Relaxed crystal structures

RbTiCl3 (P63/mmc), relaxed in r2SCAN:
{"group": "P6_3/mmc", "cell": {"a": 7.164, "c": 5.96}, "sites": [["Rb", "2c", "1/3", "2/3", 0.25], ["Ti", "2a", 0, 0, 0], ["Cl", "6h", 0.836, 0.672, 0.25]]}

KVCl3 (P63/mmc), relaxed in r2SCAN:
{"group": "P6_3/mmc", "cell": {"a": 6.964, "c": 5.912}, "sites": [["K", "2c", "1/3", "2/3", 0.25], ["V", "2a", 0, 0, 0], ["Cl", "6h", 0.836, 0.672, 0.25]]}

RbScCl3 (P63/mmc), relaxed in r2SCAN:
{"group": "P6_3/mmc", "cell": {"a": 7.308, "c": 5.893}, "sites": [["Rb", "2c", "1/3", "2/3", 0.25], ["Sc", "2a", 0, 0, 0], ["Cl", "6h", 0.8326, 0.6652, 0.25]]}

CsTiCl3 (P63/mmc), relaxed in r2SCAN:
{"group": "P6_3/mmc", "cell": {"a": 7.367, "c": 6.025}, "sites": [["Cs", "2c", "1/3", "2/3", 0.25], ["Ti", "2a", 0, 0, 0], ["Cl", "6h", 0.8407, 0.6814, 0.25]]}

CsNbCl3 (P63/mmc), relaxed in r2SCAN:
{"group": "P6_3/mmc", "cell": {"a": 7.498, "c": 5.837}, "sites": [["Cs", "2c", "1/3", "2/3", 0.25], ["Nb", "2a", 0, 0, 0], ["Cl", "6h", 0.8354, 0.6708, 0.25]]}

TlVCl3 (P63/mmc), relaxed in r2SCAN:
{"group": "P6_3/mmc", "cell": {"a": 6.975, "c": 5.927}, "sites": [["Tl", "2c", "1/3", "2/3", 0.25], ["V", "2a", 0, 0, 0], ["Cl", "6h", 0.8366, 0.6732, 0.25]]}

CsZrCl3 (P-6m2), relaxed in r2SCAN:
{"group": "P-6m2", "cell": {"a": 7.653, "c": 5.825}, "sites": [["Cs", "1a", 0, 0, 0], ["Cs", "1d", "1/3", "2/3", 0.5], ["Zr", "2i", "2/3", "1/3", 0.2322], ["Cl", "3j", 0.4956, 0.5044, 0], ["Cl", "3k", 0.8307, 0.1693, 0.5]]}

KTiCl3 (P63/mmc), relaxed in r2SCAN:
{"group": "P6_3/mmc", "cell": {"a": 7.058, "c": 5.919}, "sites": [["K", "2c", "1/3", "2/3", 0.25], ["Ti", "2a", 0, 0, 0], ["Cl", "6h", 0.8335, 0.667, 0.25]]}

NaVCl3 (Cmcm), relaxed in r2SCAN:
{"group": "Cmcm", "cell": {"a": 6.92, "b": 12.083, "c": 5.886}, "sites": [["Na", "4c", 0, 0.2761, 0.25], ["V", "4a", 0, 0, 0], ["Cl", "4c", 0, 0.8353, 0.25], ["Cl", "8g", 0.2431, 0.086, 0.25]]}
